Relaxed structures from a DFT study of these cases:
- a Ga dangling bond (backed by three N) with added H near the interface of SiO2 on the polar faces of Al0.25Ga0.75N
- a Ga dangling bond (backed by three N) near the interface of SiO2 on the polar faces of Al0.25Ga0.75N

They can include metastable forms and reference structures, such as a clean host or a free molecule. Learned potentials proposed many of the starting structures, and made any amorphous part.

A periodic cell (Al20Ga59H6N75O73Si33, charge +3, net moment 1 μB), relaxed in r2SCAN:
266
Lattice="11.4786 0 0 -0.4415 11.4701 0 0.8757 -0.6175 24.9292" pbc="T T T"
N 2.295 8.832 0.43
N 8.508 7.187 0.509
N 4.612 11.067 0.579
N 9.414 4.167 0.704
N 3.311 5.708 0.74
N 0.174 6.436 0.707
N 5.414 7.943 0.685
N 7.219 1.923 0.845
N 6.276 4.964 0.796
N 7.77 10.329 0.845
N 1.858 0.399 0.864
N 10.356 1.127 0.934
N 4.131 2.695 0.905
N 1.034 3.384 0.861
N 10.742 9.557 0.86
Ga 10.311 7.708 1.247
Ga 4.079 9.31 1.22
Ga 6.783 0.101 1.343
Ga 3.725 0.849 1.297
Ga 8.079 5.43 1.32
Ga 1.923 7.029 1.274
Ga 7.22 8.525 1.32
Al 1.041 10.052 1.291
Ga 9.009 2.397 1.414
Ga 2.784 3.96 1.441
Ga 11.169 4.696 1.362
Al 5.012 6.207 1.424
Al 9.473 10.852 1.446
Al 0.577 1.648 1.462
Ga 5.905 3.192 1.456
N 10.278 7.719 3.23
N 4.1 9.231 3.221
N 1.097 9.98 3.21
N 6.767 0.099 3.294
N 3.718 0.861 3.271
N 0.62 1.643 3.328
N 11.174 4.691 3.307
N 8.044 5.457 3.282
N 5.001 6.229 3.305
N 1.972 7.013 3.266
N 7.157 8.487 3.269
N 9.439 10.794 3.321
N 8.97 2.409 3.358
N 5.904 3.217 3.379
N 2.808 3.996 3.369
Ga 1.945 0.329 3.876
Ga 10.318 1.124 3.933
Ga 4.125 2.654 3.938
Ga 9.399 4.205 3.942
Al 6.315 4.977 3.925
Al 3.256 5.748 3.922
Ga 0.166 6.482 3.889
Ga 8.518 7.235 3.912
Al 5.418 8 3.876
Al 2.378 8.761 3.889
Ga 10.778 9.503 3.87
Ga 7.653 10.285 3.913
Ga 4.566 11.03 3.909
Ga 7.199 1.885 3.958
Ga 1.032 3.429 3.955
N 1.933 0.34 5.829
N 6.316 4.971 5.823
N 3.224 5.756 5.83
N 5.404 8.031 5.787
N 2.396 8.737 5.826
N 10.768 9.51 5.831
N 10.314 1.111 5.874
N 7.182 1.844 5.901
N 4.112 2.648 5.884
N 0.992 3.44 5.893
N 9.441 4.21 5.893
N 0.181 6.451 5.882
N 8.52 7.251 5.876
N 7.615 10.317 5.876
N 4.59 11.011 5.883
Al 1.925 6.984 6.434
Ga 1.053 10.035 6.45
Ga 9.421 10.783 6.442
Al 6.754 0.093 6.477
Ga 3.694 0.842 6.476
Ga 0.611 1.617 6.474
Ga 8.971 2.39 6.455
Ga 5.889 3.183 6.489
Ga 2.78 3.953 6.455
Al 11.181 4.689 6.458
Ga 8.071 5.454 6.503
Ga 5.006 6.249 6.498
Ga 10.302 7.745 6.466
Ga 7.16 8.52 6.482
Al 4.133 9.262 6.451
N 6.753 0.107 8.382
N 3.664 0.883 8.441
N 0.641 1.57 8.431
N 8.969 2.374 8.384
N 2.805 3.912 8.402
N 11.179 4.659 8.363
N 1.922 6.959 8.361
N 4.166 9.234 8.372
N 1.057 10.095 8.437
N 9.431 10.765 8.396
N 5.855 3.221 8.452
N 8.023 5.429 8.472
N 5.056 6.246 8.505
N 10.274 7.767 8.464
N 7.11 8.493 8.454
Al 4.111 2.667 8.947
Ga 0.128 6.442 8.914
Ga 2.378 8.773 8.923
Ga 10.302 1.098 8.982
Ga 7.196 1.903 9.023
Ga 1.036 3.374 9.029
Ga 9.402 4.149 9.001
Ga 3.281 5.67 9.029
Ga 8.456 7.236 9.029
Ga 10.778 9.566 9.044
Ga 7.646 10.288 9.001
Ga 4.554 11.046 9.025
Al 1.954 0.368 9.056
Al 6.303 4.939 9.126
Al 5.405 8.01 9.146
N 4.075 2.722 10.795
N 10.298 1.094 10.894
N 9.427 4.088 10.936
N 0.147 6.468 10.936
N 2.352 8.692 10.862
N 7.687 10.288 10.92
N 1.979 0.378 11.01
N 7.251 1.911 10.98
N 0.984 3.304 11
N 3.202 5.71 11.025
N 8.474 7.241 11.004
N 4.525 11.022 11.022
N 6.313 4.924 11.105
Al 1.903 6.962 11.164
N 5.332 8.078 11.153
N 10.819 9.55 11.191
Ga 10.257 7.738 11.33
Ga 6.781 0.112 11.522
Ga 3.796 0.991 11.52
Ga 11.181 4.632 11.47
Al 0.546 1.52 11.568
Al 9.012 2.341 11.56
Ga 5.817 3.069 11.593
Ga 2.76 3.883 11.65
Ga 8.141 5.393 11.608
Ga 1.206 10.055 11.645
Ga 9.399 10.833 11.595
Ga 7.179 8.566 11.693
Al 3.941 9.34 11.661
Ga 4.973 6.216 11.807
O 5.079 1.985 13.044
O 2.634 9.786 13.102
O 11.724 0.977 13.2
H 2.699 3.814 13.182
O 8.962 5.499 13.226
O 6.943 -0.09 13.288
O 9.33 2.172 13.258
O 11.543 5.154 13.357
O 7.609 8.912 13.443
O 5.008 6.023 13.627
O 9.09 11.064 13.743
H 0.769 4.67 13.83
Si 10.304 1.106 13.974
Si 7.506 10.402 14.052
Si 10.112 5.322 14.282
O 3.297 7.728 14.545
Si 5.242 2.293 14.651
O 6.437 3.426 14.739
Si 2.988 9.305 14.675
Si 4.151 6.393 14.944
O 4.365 10.096 14.885
O 3.776 2.772 15.155
O 10.189 4.023 15.185
O 2.978 5.278 15.215
O 10.18 6.641 15.212
O 10.643 1.492 15.507
O 5.644 1.04 15.573
O 1.157 3.33 15.588
O 6.904 10.452 15.559
Si 2.719 3.791 15.817
O 7.845 5.6 15.793
O 1.857 9.526 15.798
Si 5.365 10.928 15.853
Si 11.093 2.975 16.022
Si 7.16 4.103 16.039
O 5.043 6.628 16.31
Si 8.962 6.725 16.301
O 8.611 8.303 16.497
O 10.89 9.666 16.628
O 8.18 3.053 16.721
O 5.95 4.328 17.09
Si 0.935 9.384 17.147
Si 9.443 9.432 17.346
O 4.862 10.561 17.335
O 2.931 3.827 17.387
O 10.654 3.128 17.572
Si 5.59 5.809 17.643
O 8.589 10.786 17.609
O 9.473 6.213 17.743
O 1.039 7.922 17.88
Si 9.09 3.005 18.078
O 1.41 10.513 18.22
O 6.932 6.32 18.447
Si 3.118 4.655 18.749
O 4.39 5.661 18.701
O 9.824 8.927 18.84
Si 5.346 -0.408 18.873
Si 8.449 0.086 18.941
O 8.917 1.621 18.861
Si 8.429 5.812 18.926
O 4.433 0.931 19.044
O 1.826 5.585 18.998
O 6.865 0.035 19.115
O 8.58 4.2 19.056
Si 1.362 7.109 19.273
Si 1.629 -0.354 19.722
O 1.989 1.221 19.807
O 3.383 3.463 19.794
O 4.445 9.808 19.815
Si 3.472 1.865 19.973
O 2.573 7.898 19.997
Si 9.895 9.858 20.179
O 11.147 10.868 20.166
O 8.891 6.507 20.303
O 11.558 6.943 20.265
O 8.6 10.806 20.252
Si 3.24 9.181 20.714
O 2.135 10.367 20.804
Si 10.174 7.159 21.058
O 9.979 8.744 21.328
O 4.096 1.78 21.461
O 5.87 -0.226 22.055
O 3.613 8.731 22.248
Si 5.056 1.074 22.488
O 10.139 6.497 22.575
O 6.1 8.622 23.136
O 6.272 1.961 23.163
O 1.602 7.245 23.202
O 5.41 4.023 23.34
O 11.546 4.229 23.288
O 10.153 1.918 23.419
O 8.887 4.199 23.358
O 2.801 4.607 23.363
O 7.411 6.213 23.423
O 1.51 0.874 23.503
O 4.762 6.482 23.479
Si 2.661 8.382 23.538
Ga 5.995 10.359 23.543
O 8.176 -0.57 23.569
O 8.662 8.31 23.584
O 10.313 10.333 23.613
O 4.086 0.511 23.689
Ga 1.245 5.525 23.683
Si 9.009 6.747 23.701
O 1.882 9.818 23.684
Si 10.258 3.462 23.819
Ga 7.15 4.207 23.788
Si 6.144 7.242 23.849
Ga 11.242 0.582 23.88
Si 4.234 4.995 23.885
Si 2.637 -0.106 24.037
Si 8.842 9.849 24.001
H 8.112 1.277 24.749
H 5.074 2.135 24.82
H 1.933 2.76 24.764
H 11.563 9.036 24.768

A periodic cell (Al20Ga59H6N75O73Si33, charge +4), relaxed in r2SCAN:
266
Lattice="11.4786 0 0 -0.4415 11.4701 0 0.8757 -0.6175 24.9292" pbc="T T T"
N 2.305 8.824 0.444
N 8.501 7.166 0.486
N 4.629 11.053 0.594
N 9.41 4.146 0.697
N 6.25 4.892 0.749
N 3.302 5.704 0.726
N 0.165 6.434 0.709
N 5.425 7.923 0.683
N 7.787 10.311 0.85
N 1.892 0.404 0.869
N 10.379 1.117 0.94
N 7.229 1.893 0.871
N 4.136 2.682 0.945
N 1.04 3.385 0.86
N 10.76 9.549 0.854
Ga 10.295 7.702 1.226
Ga 4.097 9.286 1.214
Ga 3.75 0.834 1.314
Ga 11.163 4.689 1.337
Ga 8.043 5.404 1.256
Ga 1.925 7.025 1.265
Ga 7.223 8.5 1.301
Al 1.059 10.053 1.278
Ga 6.8 0.071 1.353
Ga 9.02 2.38 1.4
Ga 2.792 3.963 1.431
Al 5.025 6.172 1.382
Al 9.49 10.836 1.435
Al 0.605 1.645 1.453
Ga 5.914 3.163 1.489
N 10.284 7.714 3.219
N 4.115 9.219 3.224
N 1.11 9.978 3.207
N 6.783 0.079 3.311
N 3.734 0.848 3.293
N 0.631 1.635 3.331
N 11.181 4.687 3.298
N 8.046 5.441 3.252
N 5.016 6.212 3.284
N 1.981 7.007 3.261
N 7.169 8.475 3.261
N 9.452 10.788 3.321
N 8.986 2.395 3.36
N 5.918 3.197 3.409
N 2.818 3.988 3.369
Ga 1.959 0.316 3.878
Ga 10.334 1.111 3.933
Ga 4.132 2.644 3.944
Ga 1.044 3.428 3.945
Ga 9.402 4.204 3.92
Al 6.326 4.969 3.92
Al 3.272 5.744 3.909
Ga 0.178 6.482 3.873
Ga 8.526 7.218 3.891
Al 5.432 7.982 3.867
Al 2.393 8.755 3.884
Ga 10.796 9.493 3.861
Ga 7.671 10.26 3.915
Ga 4.58 11.008 3.919
Ga 7.216 1.864 3.963
N 1.946 0.339 5.836
N 6.334 4.968 5.823
N 3.241 5.754 5.82
N 5.424 8.024 5.787
N 2.411 8.739 5.82
N 10.784 9.512 5.822
N 10.329 1.107 5.881
N 7.204 1.834 5.909
N 4.126 2.645 5.892
N 1.007 3.44 5.889
N 9.453 4.208 5.882
N 0.195 6.453 5.861
N 8.536 7.243 5.857
N 7.636 10.302 5.884
N 4.606 11.005 5.891
Al 11.196 4.701 6.45
Al 1.939 6.985 6.425
Al 6.771 0.079 6.485
Ga 3.712 0.837 6.482
Ga 0.629 1.62 6.478
Ga 8.986 2.395 6.457
Ga 5.907 3.183 6.487
Ga 2.798 3.959 6.451
Ga 8.084 5.462 6.509
Ga 5.019 6.247 6.502
Ga 10.314 7.742 6.46
Ga 7.18 8.501 6.497
Al 4.148 9.252 6.459
Ga 1.067 10.027 6.465
Ga 9.439 10.772 6.455
N 1.938 6.962 8.339
N 6.775 0.099 8.389
N 3.685 0.884 8.443
N 0.66 1.577 8.432
N 8.991 2.379 8.388
N 5.877 3.218 8.448
N 2.822 3.918 8.399
N 11.197 4.671 8.353
N 10.289 7.777 8.425
N 4.188 9.229 8.377
N 1.075 10.094 8.439
N 9.453 10.763 8.404
N 8.047 5.443 8.472
N 5.07 6.243 8.505
N 7.145 8.478 8.475
Al 4.131 2.666 8.942
Ga 0.14 6.468 8.943
Ga 2.394 8.763 8.94
Ga 10.326 1.095 8.991
Ga 7.216 1.898 9.03
Ga 1.05 3.387 9.028
Ga 9.427 4.166 9.014
Ga 3.286 5.688 9.03
Ga 7.674 10.279 9.019
Ga 4.569 11.036 9.039
Al 1.976 0.364 9.071
Al 6.325 4.944 9.131
Ga 8.528 7.238 9.097
Ga 10.801 9.54 9.102
Al 5.427 8.005 9.162
N 4.084 2.736 10.792
N 10.309 1.113 10.893
N 9.446 4.1 10.931
N 0.15 6.507 10.884
N 2.37 8.691 10.874
N 7.709 10.287 10.936
N 2.006 0.398 11.017
N 7.262 1.912 10.98
N 0.993 3.311 10.99
N 3.205 5.72 11.028
N 4.54 11.024 11.024
N 6.321 4.925 11.094
N 8.535 7.246 11.054
N 10.843 9.586 11.131
Al 1.885 6.966 11.22
N 5.351 8.078 11.157
Ga 6.79 0.111 11.532
Ga 11.203 4.677 11.523
Ga 3.819 1.002 11.554
Al 0.563 1.529 11.584
Al 9.019 2.363 11.579
Ga 5.83 3.08 11.596
Ga 2.759 3.902 11.62
Ga 1.213 10.069 11.647
Ga 9.431 10.835 11.615
Ga 8.138 5.408 11.658
Ga 10.324 7.745 11.719
Ga 7.205 8.547 11.71
Al 3.949 9.343 11.681
Ga 4.982 6.221 11.813
O 5.066 1.94 13.012
O 2.645 9.804 13.106
O 11.72 0.93 13.191
H 2.727 3.782 13.169
O 6.96 -0.065 13.295
O 9.339 2.143 13.261
O 11.398 5.14 13.255
H 10.412 7.843 13.281
O 8.714 5.189 13.354
O 7.545 8.92 13.466
O 4.998 6.002 13.622
O 9.093 11.04 13.739
Si 10.312 1.084 13.988
Si 7.503 10.412 14.073
Si 10.101 5.216 14.197
O 3.265 7.696 14.496
Si 5.193 2.26 14.633
O 6.381 3.39 14.731
Si 2.993 9.278 14.671
Si 4.117 6.365 14.931
O 4.403 10.018 14.874
O 3.707 2.741 15.069
O 10.077 6.573 15.116
O 10.173 4.014 15.247
O 2.96 5.237 15.181
O 10.63 1.464 15.516
O 5.563 1.002 15.556
O 6.903 10.484 15.577
O 1.153 3.236 15.696
Si 2.681 3.761 15.805
O 7.748 5.597 15.809
O 1.895 9.516 15.819
Si 5.342 10.9 15.859
Si 7.111 4.079 16.028
Si 11.075 2.952 16.051
O 4.989 6.61 16.308
Si 8.918 6.688 16.255
O 8.632 8.285 16.471
O 10.923 9.645 16.627
O 8.13 3.029 16.711
O 5.903 4.305 17.083
Si 0.964 9.378 17.164
Si 9.472 9.4 17.333
O 4.827 10.538 17.334
O 3.022 3.816 17.357
O 10.606 3.076 17.598
Si 5.569 5.793 17.634
O 8.622 10.758 17.601
O 9.449 6.18 17.695
O 1.065 7.917 17.9
Si 9.037 2.977 18.072
O 1.433 10.517 18.237
O 6.915 6.314 18.423
Si 3.134 4.626 18.736
O 4.39 5.655 18.719
O 9.855 8.9 18.831
Si 5.347 -0.458 18.882
Si 8.457 0.041 18.931
O 8.845 1.597 18.86
Si 8.411 5.795 18.893
O 8.537 4.184 19.044
O 1.822 5.539 18.959
O 6.879 -0.076 19.111
O 4.468 0.896 19.081
Si 1.372 7.062 19.268
Si 1.659 -0.38 19.753
O 3.383 3.432 19.784
O 4.442 9.755 19.818
O 2.066 1.177 19.932
Si 3.546 1.848 20.03
O 2.593 7.816 20.018
Si 9.924 9.835 20.168
O 8.628 10.78 20.245
O 11.165 10.86 20.173
O 8.892 6.504 20.258
O 11.568 6.89 20.264
Si 3.246 9.115 20.714
O 2.125 10.278 20.823
Si 10.173 7.127 21.034
O 10.013 8.717 21.317
O 4.278 1.857 21.477
O 5.9 -0.203 22.073
O 3.637 8.683 22.25
O 10.104 6.453 22.549
Si 5.209 1.165 22.555
O 5.357 4.156 23.228
O 1.564 7.289 23.241
O 6.125 8.629 23.156
O 6.389 1.991 23.328
O 11.503 4.244 23.296
O 10.182 1.89 23.417
O 8.813 4.109 23.374
O 2.757 4.662 23.358
O 7.402 6.221 23.401
O 1.56 0.885 23.521
O 4.706 6.563 23.514
Si 2.69 8.377 23.547
Ga 6.021 10.362 23.545
O 8.205 -0.567 23.58
O 8.702 8.313 23.574
O 10.347 10.326 23.641
O 4.152 0.576 23.701
Ga 7.058 3.802 23.723
Ga 1.198 5.555 23.662
Si 8.967 6.729 23.666
O 1.965 9.843 23.693
Si 10.224 3.443 23.802
Si 6.159 7.222 23.832
Ga 11.292 0.573 23.857
Si 4.199 5.052 23.86
Si 2.716 -0.079 24.034
Si 8.865 9.84 24.001
H 8.095 1.241 24.774
H 1.942 2.759 24.762
H 11.581 9.027 24.762
H 5.095 2.108 24.86

A periodic cell (Al20Ga59H6N75O73Si33, charge +2), relaxed in r2SCAN:
266
Lattice="11.4786 0 0 -0.4415 11.4701 0 0.8757 -0.6175 24.9292" pbc="T T T"
N 2.302 8.808 0.447
N 8.496 7.137 0.488
N 4.626 11.033 0.578
N 9.408 4.122 0.685
N 6.242 4.861 0.749
N 3.299 5.685 0.719
N 0.163 6.414 0.708
N 5.421 7.901 0.678
N 1.038 3.363 0.846
N 1.882 0.38 0.869
N 10.374 1.101 0.936
N 7.227 1.873 0.868
N 10.755 9.528 0.856
N 7.785 10.298 0.856
N 4.137 2.665 0.954
Ga 8.033 5.369 1.24
Ga 10.293 7.676 1.222
Ga 4.099 9.271 1.198
Ga 6.79 0.055 1.339
Ga 3.748 0.816 1.292
Ga 11.158 4.664 1.328
Ga 1.927 7 1.251
Ga 7.219 8.482 1.284
Al 1.055 10.032 1.271
Al 0.597 1.625 1.445
Ga 9.014 2.36 1.397
Ga 2.79 3.943 1.417
Al 5.024 6.143 1.367
Al 9.488 10.824 1.436
Ga 5.913 3.137 1.496
N 8.04 5.408 3.24
N 10.282 7.685 3.225
N 7.163 8.448 3.246
N 4.117 9.195 3.217
N 1.106 9.95 3.209
N 6.776 0.057 3.301
N 3.733 0.82 3.281
N 0.633 1.612 3.317
N 11.176 4.649 3.287
N 5.015 6.184 3.277
N 1.983 6.977 3.254
N 9.452 10.761 3.326
N 8.977 2.371 3.352
N 5.915 3.168 3.417
N 2.814 3.96 3.361
Ga 0.181 6.437 3.844
Al 5.431 7.954 3.85
Ga 10.79 9.466 3.848
Ga 1.958 0.304 3.854
Ga 10.334 1.103 3.91
Ga 4.127 2.616 3.934
Ga 1.041 3.398 3.936
Ga 9.395 4.174 3.914
Al 6.325 4.938 3.909
Al 3.273 5.709 3.893
Ga 8.508 7.181 3.862
Al 2.399 8.724 3.855
Ga 7.655 10.236 3.886
Ga 4.577 10.988 3.906
Ga 7.215 1.837 3.962
N 1.948 0.317 5.819
N 6.332 4.929 5.817
N 3.247 5.712 5.808
N 0.208 6.398 5.846
N 8.513 7.197 5.832
N 5.428 7.99 5.778
N 2.427 8.701 5.797
N 10.332 1.092 5.861
N 7.202 1.798 5.914
N 4.12 2.608 5.889
N 1.006 3.396 5.88
N 9.447 4.175 5.878
N 10.782 9.473 5.854
N 7.615 10.267 5.863
N 4.603 10.974 5.891
Ga 2.79 3.916 6.446
Al 11.193 4.638 6.433
Al 1.955 6.947 6.394
Ga 10.295 7.65 6.362
Al 4.162 9.22 6.442
Ga 1.113 10.006 6.377
Ga 9.399 10.78 6.369
Al 6.767 0.048 6.48
Ga 3.708 0.805 6.479
Ga 0.627 1.585 6.481
Ga 8.986 2.361 6.458
Ga 5.901 3.143 6.477
Ga 8.079 5.415 6.504
Ga 5.024 6.209 6.481
Ga 7.184 8.465 6.486
N 11.192 4.613 8.332
N 1.971 6.939 8.307
N 6.78 0.053 8.392
N 8.994 2.331 8.397
N 5.864 3.174 8.445
N 2.811 3.872 8.399
N 10.273 7.686 8.364
N 4.196 9.193 8.371
N 1.084 10.057 8.412
N 9.425 10.746 8.355
N 3.665 0.831 8.452
N 0.658 1.532 8.452
N 8.041 5.398 8.478
N 5.081 6.209 8.486
N 7.161 8.435 8.476
Ga 10.777 9.48 8.546
Ga 0.17 6.412 8.836
Al 4.115 2.623 8.945
Ga 2.407 8.735 8.922
Ga 10.325 1.053 9.003
Ga 7.21 1.862 9.017
Ga 1.039 3.351 9.05
Ga 9.419 4.12 9.005
Ga 3.308 5.633 9.003
Ga 7.67 10.232 9.021
Ga 4.572 11.005 9.026
Al 1.958 0.323 9.092
Al 6.314 4.897 9.117
Ga 8.515 7.183 9.108
Al 5.443 7.965 9.145
N 0.242 6.46 10.742
N 4.066 2.671 10.789
N 10.323 0.999 10.921
N 9.434 4.06 10.937
N 2.377 8.688 10.873
N 7.76 10.223 10.945
N 7.259 1.864 10.974
N 0.969 3.297 11.046
N 3.239 5.681 10.997
N 4.554 10.987 11.02
N 1.968 0.315 11.06
N 6.285 4.873 11.075
Al 1.949 6.935 11.094
N 8.574 7.164 11.091
N 5.386 8.041 11.153
Ga 6.817 0.061 11.518
Ga 3.815 0.95 11.543
Al 9.021 2.308 11.544
Ga 11.179 4.689 11.455
Al 0.55 1.497 11.618
Ga 5.811 3.023 11.585
Ga 2.771 3.866 11.663
Ga 8.091 5.307 11.654
Ga 10.38 7.429 11.738
Ga 7.251 8.495 11.728
Al 3.995 9.301 11.659
Ga 9.429 10.769 11.729
Ga 4.987 6.18 11.81
Ga 1.273 10.004 11.812
N 10.869 9.364 12.121
O 10.838 5.894 12.951
O 5.063 1.948 13.05
H 10.771 9.418 13.146
O 2.705 9.764 13.143
O 9.27 2.145 13.242
H 2.795 3.819 13.187
O 6.92 -0.163 13.284
O 11.687 0.978 13.251
O 8.392 5.146 13.428
O 7.658 8.894 13.482
O 4.994 6.099 13.635
O 9.067 11.079 13.819
Si 10.261 1.147 14.011
Si 9.79 5.441 14.147
Si 7.495 10.38 14.092
O 3.236 7.712 14.636
Si 5.189 2.277 14.664
Si 3.001 9.294 14.742
O 6.303 3.475 14.77
O 10.391 4.195 14.943
Si 4.131 6.386 14.972
O 4.385 10.061 14.961
O 9.811 6.764 15.084
O 3.716 2.693 15.176
O 3.013 5.227 15.21
O 10.556 1.626 15.515
O 5.656 1.034 15.569
O 6.904 10.459 15.593
O 1.183 3.268 15.656
Si 2.711 3.767 15.846
O 1.848 9.584 15.829
Si 11.081 3.122 15.94
O 7.631 5.7 15.887
Si 5.37 10.936 15.904
Si 7.04 4.163 16.051
Si 8.769 6.823 16.315
O 4.998 6.629 16.351
O 8.16 3.158 16.636
O 8.51 8.41 16.582
O 10.881 9.675 16.627
O 5.883 4.322 17.173
Si 0.925 9.427 17.186
O 2.96 3.847 17.413
Si 9.438 9.496 17.378
O 4.888 10.607 17.391
O 10.593 3.34 17.47
O 8.625 10.876 17.615
Si 5.537 5.823 17.695
O 9.392 6.285 17.704
O 1.042 7.958 17.9
Si 9.059 3.112 18.004
O 1.377 10.566 18.263
O 6.87 6.372 18.487
O 8.925 1.719 18.782
Si 3.096 4.656 18.79
O 4.346 5.695 18.761
Si 5.392 -0.392 18.943
Si 8.49 0.178 18.944
Si 8.382 5.874 18.917
O 9.857 9.019 18.867
O 8.524 4.262 19.02
O 1.788 5.584 19.012
O 4.472 0.934 19.133
O 6.913 0.071 19.151
Si 1.363 7.123 19.287
Si 1.685 -0.334 19.798
O 3.377 3.474 19.84
O 4.501 9.773 19.815
O 2.081 1.224 19.974
O 2.603 7.886 19.984
Si 3.568 1.892 20.104
Si 9.928 9.927 20.223
O 8.879 6.57 20.273
O 11.551 6.997 20.276
O 8.675 10.934 20.258
O 11.21 10.894 20.277
Si 3.298 9.15 20.718
O 2.197 10.332 20.823
Si 10.154 7.193 21.061
O 9.95 8.779 21.342
O 4.326 1.906 21.528
O 5.802 -0.254 22.067
O 3.652 8.663 22.235
O 10.096 6.471 22.543
Si 5.247 1.15 22.596
O 6.147 8.614 23.148
O 5.361 4.17 23.224
O 1.57 7.281 23.232
O 11.478 4.263 23.28
O 2.756 4.662 23.348
O 6.446 1.917 23.386
O 10.199 1.887 23.384
O 8.79 4.096 23.389
O 7.393 6.222 23.387
O 1.553 0.853 23.507
O 4.67 6.589 23.536
Si 2.709 8.354 23.538
Ga 6.025 10.355 23.5
O 8.717 8.294 23.605
O 10.349 10.312 23.64
O 7.772 10.88 23.57
O 4.139 0.612 23.738
Ga 7.026 3.697 23.72
Ga 1.199 5.545 23.67
Si 8.953 6.705 23.671
O 1.997 9.828 23.681
Si 10.215 3.434 23.792
Si 4.208 5.048 23.839
Si 6.147 7.211 23.824
Ga 11.284 0.562 23.873
Si 2.721 -0.089 24.032
Si 8.87 9.826 24.008
H 1.945 2.734 24.749
H 8.063 1.231 24.771
H 11.574 9.009 24.763
H 5.116 2.094 24.87
